Relaxed structures: amorphous SiO2/HfO2 with an oxide layer of 75% Ag and 25% Eu

Each slab has the added oxide between SiO2 below and HfO2 above. Learned potentials melted, quenched and relaxed it. DFT then relaxed only its middle, for up to 12 steps.

A slab (Ag6Eu2Hf24O102Si24), relaxed in r2SCAN:
158
Lattice="10.5 0 0 0 10.5 0 0 0 29" pbc="T T F"
O 7.371 4.934 5.441
O 4.651 5.591 5.413
O 2.756 3.813 5.649
O 6.246 7.569 5.627
O 1.428 1.684 5.688
O 9.384 2.866 5.682
Si 6.162 5.963 5.93
O 9.777 0.232 5.952
O 4.251 1.66 6.114
Si 3.29 5.213 6.231
O 2.093 6.323 6.243
Si 10.389 1.69 6.256
Si 2.782 2.344 6.337
O 6.855 2.518 6.292
Si 8.045 3.649 6.269
O 6.211 10.37 6.253
O 8.3 8.687 6.401
O 0.492 8.458 6.591
Si 6.706 8.83 6.573
Si 5.757 1.38 6.728
Si 9.676 9.382 6.836
Si 1.117 7.121 7.282
O 6.214 5.723 7.535
O 8.59 4.231 7.709
O 3.717 4.89 7.761
O 10.267 6.33 7.768
O 10.495 1.789 7.888
O 2.528 2.356 7.955
O 6.161 8.542 8.07
O 5.701 1.542 8.34
O 9.468 9.701 8.407
Si 9.78 4.975 8.534
O 0.676 4.146 8.573
Si 5.046 5.304 8.567
O 2.06 7.514 8.553
Si 1.121 2.605 8.729
O 5.476 4.025 9.41
O 4.842 6.662 9.447
Ag 8.537 1.979 9.528
Si 5.506 8.158 9.477
Si 5.468 2.413 9.713
O 4.402 9.315 9.801
O 9.137 5.357 9.955
Si 9.828 9.421 9.958
Si 1.683 7.76 10.144
O 0.913 9.18 10.078
O 1.344 2.031 10.204
O 4.006 2.085 10.327
O 9.123 8.034 10.412
O 6.693 2.058 10.659
O 6.538 8.214 10.718
O 0.73 6.609 10.796
O 9.439 0.166 10.905
Si 9.594 6.573 10.937
Si 2.668 1.704 11.142
O 2.859 7.954 11.258
Si 3.737 9.36 11.293
O 2.775 0.116 11.476
Si 6.485 8.915 12.201
O 7.373 10.235 12.305
O 8.99 6.294 12.386
O 4.891 9.24 12.423
Si 8.893 0.291 12.485
O 2.46 2.529 12.473
Ag 6.147 3.055 12.53
O 8.829 1.888 12.862
Ag 4.08 6.014 12.909
O 6.423 5.394 12.97
Si 7.626 6.367 13.319
O 7.069 7.903 13.294
O 9.871 10.015 13.509
O 4.373 3.725 13.743
Ag 0.543 8.17 13.834
Si 3.166 2.659 13.968
O 3.584 1.133 14.424
Si 8.552 2.147 14.473
O 8.085 6.063 14.843
O 7.443 3.193 14.937
O 7.976 0.682 14.988
O 2.04 3.204 14.969
O 0.916 6.439 15.16
O 4.219 6.425 15.238
O 9.911 2.259 15.338
Eu 5.772 4.779 15.295
Hf 9.752 10.335 15.772
O 2.808 8.742 16.012
Hf 3.134 0.213 16.099
O 1.099 0.462 16.122
Hf 9.538 6.423 16.143
O 9.685 8.41 16.055
O 5.022 2.931 16.236
Hf 2.514 6.769 16.222
Ag 5.279 8.056 16.488
Hf 0.897 2.964 16.554
Eu 6.756 1.658 16.775
O 10.172 4.586 16.989
O 5.064 10.433 17.036
O 2.456 4.604 17.261
O 2.788 1.753 17.44
O 8.789 0.334 17.458
O 5.362 5.139 17.689
O 8.384 6.298 17.712
Hf 4.253 3.384 17.995
O 1.807 6.966 18.12
O 0.307 2.287 18.443
O 8.162 2.859 18.469
O 5.405 1.923 18.65
Hf 8.855 4.726 18.794
O 5.53 8.3 18.788
Hf 1.954 5.237 19.132
Hf 5.358 10.381 19.096
Hf 9.025 1.176 19.215
Ag 1.126 8.671 19.231
Hf 5.592 6.388 19.274
Hf 1.943 1.459 19.352
O 2.749 3.256 19.452
O 7.265 0.173 19.743
O 3.48 0.07 19.756
O 0.275 0.154 19.802
O 0.073 5.087 19.777
O 7.188 5.326 19.83
O 3.813 5.585 19.793
O 5.421 1.421 21.444
O 8.93 1.424 21.442
O 1.927 6.671 21.447
O 5.425 6.672 21.447
O 8.928 6.675 21.444
O 1.927 1.423 21.45
O 1.925 4.149 21.64
O 5.422 4.15 21.636
O 8.924 4.152 21.637
O 1.928 9.398 21.638
O 5.423 9.4 21.642
O 8.927 9.404 21.639
Hf 0.178 0.02 21.931
Hf 3.675 0.018 21.936
Hf 7.175 0.018 21.93
Hf 0.174 5.269 21.93
Hf 3.674 5.27 21.932
Hf 7.174 5.269 21.93
Hf 1.925 2.685 23.032
Hf 5.423 2.684 23.026
Hf 8.925 2.683 23.025
Hf 1.925 7.934 23.03
Hf 5.425 7.933 23.031
Hf 8.926 7.936 23.027
O 0.175 1.395 23.402
O 3.676 1.395 23.404
O 7.176 1.394 23.395
O 0.176 6.646 23.398
O 3.675 6.644 23.402
O 7.176 6.645 23.399
O 0.172 3.835 23.456
O 3.675 3.837 23.458
O 7.172 3.834 23.451
O 0.176 9.087 23.456
O 3.674 9.085 23.462
O 7.175 9.085 23.455

A slab (Ag6Eu2Hf24O102Si24), relaxed in r2SCAN:
158
Lattice="10.5 0 0 0 10.5 0 0 0 29" pbc="T T F"
O 0.847 8.879 5.204
O 0.932 1.259 5.42
O 0.265 6.257 5.531
O 2.784 7.264 5.547
Si 1.23 7.497 5.974
O 1.045 3.868 6.125
Si 0.783 10.255 6.055
O 8.918 4.305 6.193
O 5.348 8.243 6.157
O 4.71 5.647 6.284
Si 10.377 4.962 6.438
Si 4.135 7.156 6.403
Si 1.398 2.364 6.549
O 9.794 10.191 6.652
O 8.168 1.87 6.775
O 4.761 0.127 6.941
O 2.973 2.084 6.851
O 6.418 3.913 6.971
Si 7.937 3.423 7.148
O 2.071 10.156 7.074
Si 5.804 9.42 7.225
O 7.31 9.97 7.156
Si 8.584 0.428 7.399
Si 3.33 0.616 7.48
Si 5.347 4.935 7.6
O 1.03 7.616 7.604
O 0.608 2.029 7.93
O 10.328 5.417 8
O 3.703 7.353 7.962
O 4.253 4.157 8.509
O 5.888 6.121 8.622
O 8.192 3.64 8.722
O 5.713 8.797 8.728
Si 0.256 6.779 8.769
O 9.165 0.664 8.921
Si 4.938 7.411 9.019
O 3.46 0.611 9.088
Si 10.469 1.52 9.326
O 9.487 7.521 9.525
O 1.292 6.417 9.988
Si 4.031 3.721 10.091
O 1.074 0.753 10.209
O 7.24 1.629 10.216
O 2.654 2.843 10.226
Si 8.23 2.893 10.157
Si 2.646 1.203 10.38
O 9.857 2.639 10.353
O 4.538 7.572 10.536
Ag 5.301 10.128 10.607
O 5.134 2.719 10.653
O 4.011 5.053 11.026
Si 9.137 7.911 11.1
O 8.524 9.402 11.303
O 7.606 3.526 11.535
O 3.278 0.468 11.607
Si 6.389 2.266 11.642
Si 1.218 6.582 11.621
Si 4.178 6.503 11.707
O 8.007 6.908 11.778
O 0.077 7.744 11.874
O 2.714 6.999 12.217
O 6.491 0.632 12.254
O 0.841 5.264 12.446
Ag 0.051 1.73 12.542
Si 7.729 10.09 12.605
O 5.425 6.652 12.733
Si 6.966 7.172 13.039
O 5.689 2.779 13.08
Ag 9.572 4.41 13.169
O 6.966 8.78 13.273
Ag 3.768 0.28 13.531
O 8.77 0.422 13.469
O 7.488 6.398 14.372
Ag 1.023 6.061 14.479
Si 5.285 3.124 14.577
O 8.123 3.797 14.565
O 0.479 1.98 14.672
O 3.669 3.126 14.835
O 5.596 4.73 14.938
Si 7.242 4.999 15.206
Eu 8.593 1.633 15.388
O 3.963 0.412 15.552
Hf 2.155 1.76 15.568
O 6.127 2.336 15.729
Ag 2.884 8.811 15.937
O 7.323 10.422 15.948
Eu 3.445 5.013 16.302
O 1.889 6.776 16.272
O 1.536 0.183 16.587
Hf 5.645 0.326 16.689
O 2.05 3.316 16.824
O 7.439 4.94 16.801
O 8.23 2.151 17.647
O 5 9.228 17.738
O 4.944 4.703 17.857
Hf 6.69 3.46 17.987
O 5.427 1.792 18.114
O 10.389 5.255 18.14
O 10.328 8.708 18.083
Hf 1.033 7.018 18.195
O 0.342 1.778 18.415
Hf 1.203 10.293 18.483
Hf 1.206 3.664 18.645
O 2.461 5.534 18.566
O 2.343 8.431 18.809
O 2.945 0.344 19.235
O 8.119 0.023 19.442
Hf 9.1 1.771 19.488
O 7.944 3.752 19.535
O 8.062 7.083 19.531
Hf 4.218 8.92 19.494
Hf 4.253 1.746 19.742
O 2.86 3.292 19.672
Hf 4.129 5.121 19.652
Hf 9.093 5.423 19.727
Hf 9.048 8.817 19.701
O 4.838 7.009 20.004
O 5.376 3.537 20.14
O 0.115 6.973 20.127
O 5.261 0.012 20.237
O 10.427 3.596 20.195
O 0.041 10.422 20.167
O 4.069 1.778 21.783
O 9.316 1.776 21.779
O 4.064 5.27 21.785
O 9.314 5.27 21.786
O 4.068 8.769 21.786
O 9.316 8.767 21.785
O 1.342 1.772 21.979
O 6.593 1.771 21.975
O 1.34 5.271 21.988
O 6.591 5.27 21.982
O 1.342 8.769 21.982
O 6.592 8.77 21.979
Hf 0.23 0.021 22.266
Hf 5.48 0.021 22.268
Hf 0.227 3.521 22.272
Hf 5.476 3.52 22.267
Hf 0.227 7.02 22.275
Hf 5.477 7.019 22.269
Hf 2.814 1.772 23.367
Hf 8.064 1.772 23.363
Hf 2.813 5.269 23.371
Hf 8.062 5.269 23.37
Hf 2.813 8.769 23.37
Hf 8.062 8.769 23.367
O 4.107 0.023 23.738
O 9.356 0.023 23.733
O 4.105 3.52 23.741
O 9.356 3.52 23.743
O 4.104 7.02 23.74
O 9.354 7.021 23.745
O 1.667 0.022 23.793
O 6.917 0.023 23.793
O 1.664 3.519 23.799
O 6.915 3.519 23.793
O 1.664 7.023 23.802
O 6.914 7.021 23.795
